Relaxed structures: I-42d ZnSiAs2(100) on I-42d CuInSe2(103)

2 cells of ZnSiAs2(100) on 2 of CuInSe2(103), with [010] along [010]; the film is strained by +3.5% and −4.2% in the plane and +0.7% along its normal. The learned potential PET-MAD placed the film on the substrate, for up to three pairs of terminations. DFT then relaxed up to 6 Å on each side of the interface, with the rest of the substrate held and the rest of the film rigid, and the same atoms of each slab alone.

The interface (64 As, 28 Cu, 28 In, 56 Se, 32 Si and 32 Zn atoms), relaxed in r2SCAN+rVV10:
240
Lattice="5.7861 0 0 0 20.8847 0 0 0 60.48" pbc="T T F"
Se 4.511 4.413 7.61
Se 1.618 14.855 7.61
Se 4.524 0.731 8.406
Se 1.631 11.174 8.406
Cu 2.993 5.796 8.475
Cu 0.1 16.239 8.475
Cu 3.322 2.751 8.821
Cu 0.429 13.194 8.821
In 0.45 9.316 9.55
In 3.343 19.758 9.55
Se 1.503 6.925 9.727
Se 4.396 17.367 9.727
In 5.68 4.821 9.848
In 2.787 15.263 9.848
Se 1.427 2.701 10.253
Se 4.32 13.143 10.253
Cu 5.545 0.83 10.559
Cu 2.652 11.273 10.559
Se 4.167 9.345 11.118
Se 1.274 19.787 11.118
Cu 2.996 7.281 11.609
Cu 0.103 17.723 11.609
Se 4.365 5.368 12.062
Se 1.472 15.81 12.062
In 2.863 3.25 12.346
In 5.756 13.693 12.346
Se 4.518 1.246 12.732
Se 1.625 11.688 12.732
In 0 9.687 13.168
In 2.893 20.129 13.168
Se 1.446 7.532 13.473
Se 4.34 17.974 13.473
Cu 0 5.668 13.973
Cu 2.893 16.11 13.973
Se 1.272 3.658 14.375
Se 4.165 14.1 14.375
Cu 0 1.649 14.777
Cu 2.893 12.091 14.777
Se 4.34 10.227 15.276
Se 1.446 20.669 15.276
In 2.893 8.072 15.581
In 0 18.514 15.581
Se 4.514 6.063 15.983
Se 1.621 16.505 15.983
In 2.893 4.053 16.386
In 0 14.495 16.386
Se 4.34 1.898 16.691
Se 1.446 12.341 16.691
Cu 2.893 0.034 17.19
Cu 0 10.477 17.19
Se 1.272 8.467 17.592
Se 4.165 18.909 17.592
Cu 0 6.458 17.994
Cu 2.893 16.9 17.994
Se 1.446 4.593 18.494
Se 4.34 15.036 18.494
In 0 2.439 18.799
In 2.893 12.881 18.799
Se 1.621 0.429 19.201
Se 4.514 10.872 19.201
In 2.893 8.862 19.603
In 0 19.305 19.603
Se 4.34 6.707 19.908
Se 1.446 17.15 19.908
Cu 2.893 4.843 20.407
Cu 0 15.286 20.407
Se 4.165 2.834 20.809
Se 1.272 13.276 20.809
Cu 2.893 0.824 21.212
Cu 0 11.267 21.212
Se 1.446 9.402 21.711
Se 4.34 19.845 21.711
In 0 7.248 22.016
In 2.893 17.69 22.016
Se 1.621 5.238 22.418
Se 4.514 15.681 22.418
In 0 3.229 22.82
In 2.893 13.671 22.82
Se 1.446 1.074 23.125
Se 4.34 11.517 23.125
Cu 2.893 9.652 23.625
Cu 0 20.095 23.625
Se 4.165 7.643 24.027
Se 1.272 18.085 24.027
Cu 2.988 5.586 24.356
Cu 5.748 16.108 24.445
Se 1.384 14.214 24.877
Se 4.39 3.743 24.964
In 2.906 1.603 25.217
In 5.705 12.106 25.302
Se 1.467 10.009 25.556
Se 4.601 20.562 25.684
In 3.007 18.519 25.946
In 5.746 7.947 26.141
Se 1.465 5.826 26.207
Se 4.253 16.244 26.322
Cu 2.747 14.364 26.829
Cu 0.102 3.963 26.87
Cu 3.075 10.26 27.212
Se 1.509 2.068 27.322
Se 4.052 12.39 27.283
Cu 0.225 0.096 27.599
Se 1.502 19.027 27.939
In 0.289 16.775 28.1
Se 3.929 8.334 28.198
In 2.523 5.982 28.584
Se 4.564 4.381 28.892
Se 1.54 14.65 28.864
In 3.179 2.252 29.53
In 4.92 13.525 29.579
Se 5.649 0.828 30.156
As 0.692 6.854 30.164
Se 0.652 11.316 30.25
As 3.335 9.346 30.446
As 3.636 18.849 30.425
As 5.477 17.151 30.615
Zn 5.229 5.13 31.343
Zn 1.737 2.015 31.612
Zn 4.516 15.121 31.631
Si 2.154 7.652 31.72
Si 5.16 10.09 31.72
Si 1.733 17.944 31.738
Si 4.755 20.42 31.827
Zn 1.891 12.555 31.936
As 3.478 6.114 32.921
As 0.497 3.582 32.998
As 3.395 0.929 33.139
As 3.643 11.377 33.074
As 3.121 16.518 33.065
As 0.679 8.807 33.161
As 0.448 14.071 33.153
As 0.54 19.34 33.193
Si 4.822 2.301 34.411
Si 2.02 4.859 34.351
Zn 4.78 17.865 34.397
Zn 4.898 7.396 34.456
Si 4.873 12.737 34.52
Zn 2.064 10.169 34.571
Si 1.881 15.282 34.563
Zn 1.972 20.608 34.668
As 3.4 3.581 35.776
As 0.663 6.128 35.85
As 3.394 14.003 35.842
As 0.374 1.033 35.908
As 0.435 11.42 35.916
As 0.545 16.639 35.912
As 3.458 8.748 35.96
As 3.424 19.193 35.974
Zn 1.966 2.25 37.299
Zn 4.859 4.872 37.299
Si 1.967 7.479 37.3
Si 4.859 10.084 37.299
Zn 1.966 12.692 37.299
Zn 4.859 15.314 37.299
Si 1.967 17.922 37.3
Si 4.859 20.527 37.299
As 0.521 8.783 38.631
As 0.521 19.226 38.631
As 3.5 0.952 38.705
As 3.327 6.17 38.705
As 3.5 11.394 38.705
As 3.327 16.613 38.705
As 0.519 3.56 38.778
As 0.519 14.003 38.778
Si 4.86 2.258 40.115
Si 1.966 4.863 40.114
Zn 4.859 7.471 40.114
Zn 1.966 10.093 40.114
Si 4.86 12.701 40.115
Si 1.966 15.306 40.114
Zn 4.859 17.913 40.114
Zn 1.966 20.535 40.114
As 3.414 3.562 41.446
As 3.414 14.004 41.446
As 0.434 0.949 41.52
As 0.607 6.173 41.52
As 0.434 11.391 41.52
As 0.607 16.615 41.52
As 3.412 8.781 41.593
As 3.412 19.224 41.593
Zn 1.966 2.25 42.929
Zn 4.859 4.872 42.928
Si 1.967 7.479 42.93
Si 4.859 10.084 42.928
Zn 1.966 12.692 42.929
Zn 4.859 15.314 42.928
Si 1.967 17.922 42.93
Si 4.859 20.527 42.928
As 3.5 0.952 44.335
As 3.327 6.17 44.335
As 0.521 8.783 44.261
As 3.5 11.394 44.335
As 3.327 16.613 44.335
As 0.521 19.226 44.261
As 0.519 3.56 44.408
As 0.519 14.003 44.408
Si 4.86 2.258 45.745
Si 1.966 4.863 45.743
Zn 4.859 7.471 45.744
Zn 1.966 10.093 45.743
Si 4.86 12.701 45.745
Si 1.966 15.306 45.743
Zn 4.859 17.913 45.744
Zn 1.966 20.535 45.743
As 0.434 0.949 47.15
As 3.414 3.562 47.076
As 0.607 6.173 47.15
As 0.434 11.391 47.15
As 3.414 14.004 47.076
As 0.607 16.615 47.15
As 3.412 8.781 47.223
As 3.412 19.224 47.223
Zn 4.766 4.932 48.483
Zn 4.766 15.375 48.483
Zn 2.041 2.17 48.575
Si 2.025 7.486 48.594
Si 4.864 10.046 48.567
Zn 2.041 12.613 48.575
Si 2.025 17.928 48.594
Si 4.864 20.489 48.567
As 0.371 3.518 49.778
As 0.371 13.961 49.778
As 0.526 8.743 49.941
As 0.526 19.185 49.941
As 3.594 0.891 50.061
As 3.298 6.135 50.066
As 3.594 11.333 50.061
As 3.298 16.577 50.066
Zn 5.566 6.612 51.027
Zn 5.566 17.054 51.027
Zn 1.589 0.14 51.159
Si 1.571 4.932 51.207
Zn 1.589 10.582 51.159
Si 1.571 15.374 51.207
Si 4.808 2.449 51.411
Si 4.808 12.891 51.411
As 2.736 3.435 52.719
As 2.736 13.877 52.719
As 0.851 1.673 52.869
As 0.851 12.115 52.869

The strained slab of I-42d ZnSiAs2(100) alone (64 As, 32 Si and 32 Zn atoms), relaxed in r2SCAN+rVV10:
128
Lattice="5.7861 0 0 0 20.8847 0 0 0 35.84" pbc="T T F"
As 0.168 6.94 6.59
As 0.168 17.383 6.59
As 4.073 8.663 6.751
As 4.073 19.105 6.751
Si 1.988 7.692 8.072
Si 1.988 18.135 8.072
Si 5.236 10.207 8.239
Si 5.236 20.65 8.239
Zn 5.224 5.397 8.286
Zn 5.224 15.84 8.286
Zn 1.252 1.416 8.388
Zn 1.252 11.858 8.388
As 3.498 0.954 9.374
As 3.209 6.127 9.384
As 3.498 11.397 9.374
As 3.209 16.569 9.384
As 0.489 3.54 9.471
As 0.489 13.982 9.472
As 0.65 8.799 9.681
As 0.65 19.241 9.681
Si 4.746 2.326 10.832
Zn 4.801 7.402 10.845
Si 4.746 12.769 10.833
Zn 4.801 17.844 10.845
Si 1.938 4.826 10.861
Si 1.938 15.268 10.861
Zn 2.055 10.204 11.005
Zn 2.055 20.647 11.005
As 3.378 3.592 12.227
As 3.378 14.035 12.227
As 0.363 1.037 12.269
As 0.59 6.149 12.279
As 0.363 11.48 12.269
As 0.59 16.592 12.279
As 3.435 8.775 12.367
As 3.435 19.218 12.367
Zn 1.955 2.264 13.69
Zn 4.849 4.885 13.69
Si 1.956 7.493 13.691
Si 4.848 10.098 13.69
Zn 1.955 12.706 13.69
Zn 4.849 15.328 13.69
Si 1.956 17.936 13.691
Si 4.848 20.54 13.69
As 0.51 8.797 15.023
As 0.51 19.239 15.023
As 3.49 0.966 15.096
As 3.316 6.184 15.096
As 3.49 11.408 15.096
As 3.316 16.626 15.096
As 0.508 3.574 15.169
As 0.508 14.017 15.169
Si 4.849 2.272 16.506
Si 1.955 4.877 16.505
Zn 4.848 7.485 16.505
Zn 1.956 10.107 16.505
Si 4.849 12.714 16.506
Si 1.955 15.319 16.505
Zn 4.848 17.927 16.505
Zn 1.956 20.549 16.505
As 3.403 3.576 17.837
As 3.403 14.018 17.837
As 0.423 0.963 17.911
As 0.597 6.187 17.911
As 0.423 11.405 17.911
As 0.597 16.629 17.911
As 3.401 8.795 17.984
As 3.401 19.238 17.984
Zn 1.955 2.264 19.32
Zn 4.849 4.885 19.32
Si 1.956 7.493 19.321
Si 4.848 10.098 19.32
Zn 1.955 12.706 19.32
Zn 4.849 15.328 19.32
Si 1.956 17.936 19.321
Si 4.848 20.54 19.32
As 3.49 0.966 20.726
As 3.316 6.184 20.726
As 0.51 8.797 20.652
As 3.49 11.408 20.726
As 3.316 16.626 20.726
As 0.51 19.239 20.652
As 0.508 3.574 20.799
As 0.508 14.017 20.799
Si 4.849 2.272 22.136
Si 1.955 4.877 22.135
Zn 4.848 7.485 22.135
Zn 1.956 10.107 22.135
Si 4.849 12.714 22.136
Si 1.955 15.319 22.135
Zn 4.848 17.927 22.135
Zn 1.956 20.549 22.135
As 0.423 0.963 23.541
As 3.403 3.576 23.467
As 0.597 6.187 23.541
As 0.423 11.405 23.541
As 3.403 14.018 23.467
As 0.597 16.629 23.541
As 3.401 8.795 23.614
As 3.401 19.238 23.614
Zn 4.755 4.946 24.875
Zn 4.755 15.388 24.875
Zn 2.03 2.184 24.966
Si 2.015 7.5 24.985
Si 4.854 10.06 24.958
Zn 2.03 12.626 24.966
Si 2.015 17.942 24.985
Si 4.854 20.503 24.958
As 0.36 3.532 26.169
As 0.36 13.975 26.169
As 0.515 8.757 26.332
As 0.515 19.199 26.332
As 3.583 0.904 26.452
As 3.287 6.149 26.458
As 3.583 11.347 26.452
As 3.287 16.591 26.458
Zn 5.556 6.626 27.418
Zn 5.556 17.068 27.418
Zn 1.579 0.154 27.55
Si 1.561 4.946 27.598
Zn 1.579 10.596 27.55
Si 1.561 15.388 27.598
Si 4.797 2.463 27.802
Si 4.797 12.905 27.802
As 2.726 3.449 29.11
As 2.726 13.891 29.11
As 0.841 1.687 29.26
As 0.841 12.129 29.26

The interface (64 As, 28 Cu, 28 In, 56 Se, 32 Si and 32 Zn atoms), relaxed in r2SCAN+rVV10:
240
Lattice="5.7861 0 0 0 20.8847 0 0 0 60.48" pbc="T T F"
Se 1.65 6.345 7.636
Se 4.543 16.787 7.636
Se 1.608 2.144 8.459
Se 4.501 12.586 8.459
In 0.486 4.49 8.694
In 3.379 14.932 8.694
Se 4.296 8.426 9.362
Se 1.403 18.868 9.362
In 0.384 0.287 9.688
Cu 2.697 6.506 9.734
In 3.277 10.73 9.688
Cu 5.59 16.948 9.734
Se 4.181 4.542 10.252
Se 1.288 14.984 10.252
Cu 2.765 2.543 10.534
Cu 5.658 12.985 10.534
Se 4.184 0.664 11.244
Se 1.291 11.106 11.244
In 5.771 8.8 11.452
In 2.878 19.242 11.452
Se 1.637 6.852 11.899
Se 4.53 17.294 11.899
In 5.75 4.88 12.305
In 2.857 15.322 12.305
Se 1.446 2.746 12.579
Se 4.339 13.188 12.579
Cu 5.784 0.86 13.055
Cu 2.89 11.302 13.055
Se 4.165 9.291 13.498
Se 1.272 19.734 13.498
Cu 2.893 7.282 13.9
Cu 0 17.724 13.9
Se 4.34 5.418 14.4
Se 1.446 15.86 14.4
In 2.893 3.263 14.705
In 0 13.705 14.705
Se 4.514 1.254 15.107
Se 1.621 11.696 15.107
In 0 9.687 15.509
In 2.893 20.129 15.509
Se 1.446 7.532 15.814
Se 4.34 17.974 15.814
Cu 0 5.668 16.313
Cu 2.893 16.11 16.313
Se 1.272 3.658 16.716
Se 4.165 14.1 16.716
Cu 0 1.649 17.118
Cu 2.893 12.091 17.118
Se 4.34 10.227 17.617
Se 1.446 20.669 17.617
In 2.893 8.072 17.922
In 0 18.514 17.922
Se 4.514 6.063 18.324
Se 1.621 16.505 18.324
In 2.893 4.053 18.726
In 0 14.495 18.726
Se 4.34 1.898 19.032
Se 1.446 12.341 19.032
Cu 2.893 0.034 19.531
Cu 0 10.477 19.531
Se 1.272 8.467 19.933
Se 4.165 18.909 19.933
Cu 0 6.458 20.335
Cu 2.893 16.9 20.335
Se 1.446 4.593 20.834
Se 4.34 15.036 20.834
In 0 2.439 21.14
In 2.893 12.881 21.14
Se 1.621 0.429 21.542
Se 4.514 10.872 21.542
In 2.893 8.862 21.944
In 0 19.305 21.944
Se 4.34 6.707 22.249
Se 1.446 17.15 22.249
Cu 2.893 4.843 22.748
Cu 0 15.286 22.748
Se 4.165 2.834 23.15
Se 1.272 13.276 23.15
Cu 2.893 0.824 23.552
Cu 0 11.267 23.552
Se 1.446 9.402 24.052
Se 4.34 19.845 24.052
In 0 7.248 24.357
In 2.893 17.69 24.357
Se 1.549 5.18 24.781
Se 4.548 15.686 24.751
In 2.935 13.677 25.137
In 5.617 3.238 25.31
Se 1.424 1.168 25.406
Se 4.388 11.538 25.493
Cu 0.263 20.017 25.745
Cu 2.868 9.72 25.977
Se 4.011 7.62 26.214
Se 1.348 18.011 26.437
Cu 0.055 15.999 26.725
Cu 2.84 5.58 26.812
Se 1.668 14.281 27.351
Se 4.104 3.636 27.484
In 0.126 12.226 27.525
Se 4.47 20.416 27.482
In 2.674 1.39 27.68
Se 1.528 10.081 27.94
Se 0.998 6.096 28.332
In 5.391 8.321 28.319
In 3.059 18.309 28.447
Se 4.594 16.087 28.763
Cu 5.357 3.359 29.53
Cu 3.425 10.126 29.459
Se 4.247 12.322 29.521
Cu 2.959 14.371 29.53
Cu 5.158 0.153 29.723
Se 1.169 1.589 29.884
As 3.437 7.875 30.114
As 0.484 17.046 30.313
As 0.485 5.31 30.544
As 3.526 19.633 30.635
Si 1.908 15.247 31.306
Si 4.963 7.117 31.717
Zn 2.411 9.537 31.731
Zn 1.648 20.689 31.706
Zn 4.307 2.785 31.837
Si 2.385 4.418 31.798
Zn 4.959 12.635 31.758
Si 4.668 17.995 31.805
As 0.468 8.694 32.947
As 3.237 16.506 32.918
As 0.626 14.043 32.973
As 0.617 3.441 33.108
As 3.403 11.311 33.087
As 3.308 0.974 33.193
As 3.443 6.044 33.154
As 0.358 19.245 33.151
Si 4.895 10.024 34.421
Si 1.915 12.657 34.41
Zn 4.768 15.252 34.394
Zn 1.959 7.462 34.481
Zn 1.92 17.865 34.457
Si 4.77 20.538 34.514
Si 1.881 2.166 34.586
Zn 4.902 4.745 34.569
As 0.504 11.349 35.769
As 0.444 0.876 35.885
As 3.275 3.495 35.926
As 3.511 8.76 35.859
As 3.287 13.938 35.853
As 0.457 16.545 35.93
As 3.436 19.166 35.886
As 0.513 6.145 35.964
Zn 4.823 2.212 37.29
Si 1.93 4.82 37.29
Si 4.824 7.425 37.291
Zn 1.931 10.033 37.29
Zn 4.823 12.654 37.29
Si 1.93 15.262 37.29
Si 4.824 17.867 37.291
Zn 1.931 20.475 37.29
As 3.378 6.121 38.622
As 3.378 16.564 38.622
As 0.572 3.51 38.696
As 0.398 8.734 38.696
As 0.572 13.953 38.696
As 0.398 19.177 38.696
As 3.376 0.902 38.769
As 3.376 11.344 38.769
Si 1.931 2.204 40.106
Zn 4.824 4.812 40.105
Zn 1.93 7.433 40.105
Si 4.824 10.041 40.105
Si 1.931 12.646 40.106
Zn 4.824 15.254 40.105
Zn 1.93 17.875 40.105
Si 4.824 20.484 40.105
As 0.485 0.9 41.437
As 0.485 11.342 41.437
As 3.291 3.513 41.511
As 3.465 8.731 41.511
As 3.291 13.955 41.511
As 3.465 19.174 41.511
As 0.483 6.123 41.584
As 0.483 16.565 41.584
Zn 4.823 2.212 42.92
Si 1.93 4.82 42.919
Si 4.824 7.425 42.921
Zn 1.931 10.033 42.919
Zn 4.823 12.654 42.92
Si 1.93 15.262 42.919
Si 4.824 17.867 42.921
Zn 1.931 20.475 42.919
As 0.572 3.51 44.326
As 3.378 6.121 44.252
As 0.398 8.734 44.326
As 0.572 13.953 44.326
As 3.378 16.564 44.252
As 0.398 19.177 44.326
As 3.376 0.902 44.399
As 3.376 11.344 44.399
Si 1.931 2.204 45.736
Zn 4.824 4.812 45.734
Zn 1.93 7.433 45.735
Si 4.824 10.041 45.734
Si 1.931 12.646 45.736
Zn 4.824 15.254 45.734
Zn 1.93 17.875 45.735
Si 4.824 20.484 45.734
As 0.485 0.9 47.067
As 3.291 3.513 47.141
As 3.465 8.731 47.141
As 0.485 11.342 47.067
As 3.291 13.955 47.141
As 3.465 19.174 47.141
As 0.483 6.123 47.214
As 0.483 16.565 47.214
Zn 1.837 9.972 48.474
Zn 1.837 20.415 48.474
Zn 4.898 2.292 48.566
Si 1.936 4.858 48.558
Si 4.883 7.418 48.585
Zn 4.898 12.734 48.566
Si 1.936 15.3 48.558
Si 4.883 17.861 48.585
As 3.228 0.944 49.769
As 3.228 11.386 49.769
As 3.383 6.161 49.932
As 3.383 16.604 49.932
As 0.666 3.571 50.052
As 0.369 8.769 50.057
As 0.666 14.014 50.052
As 0.369 19.212 50.057
Zn 2.638 8.293 51.018
Zn 2.638 18.735 51.018
Zn 4.447 4.322 51.15
Si 4.429 9.972 51.198
Zn 4.447 14.765 51.15
Si 4.429 20.415 51.198
Si 1.879 2.013 51.402
Si 1.879 12.455 51.402
As 5.594 1.027 52.71
As 5.594 11.47 52.71
As 3.709 2.789 52.86
As 3.709 13.231 52.86
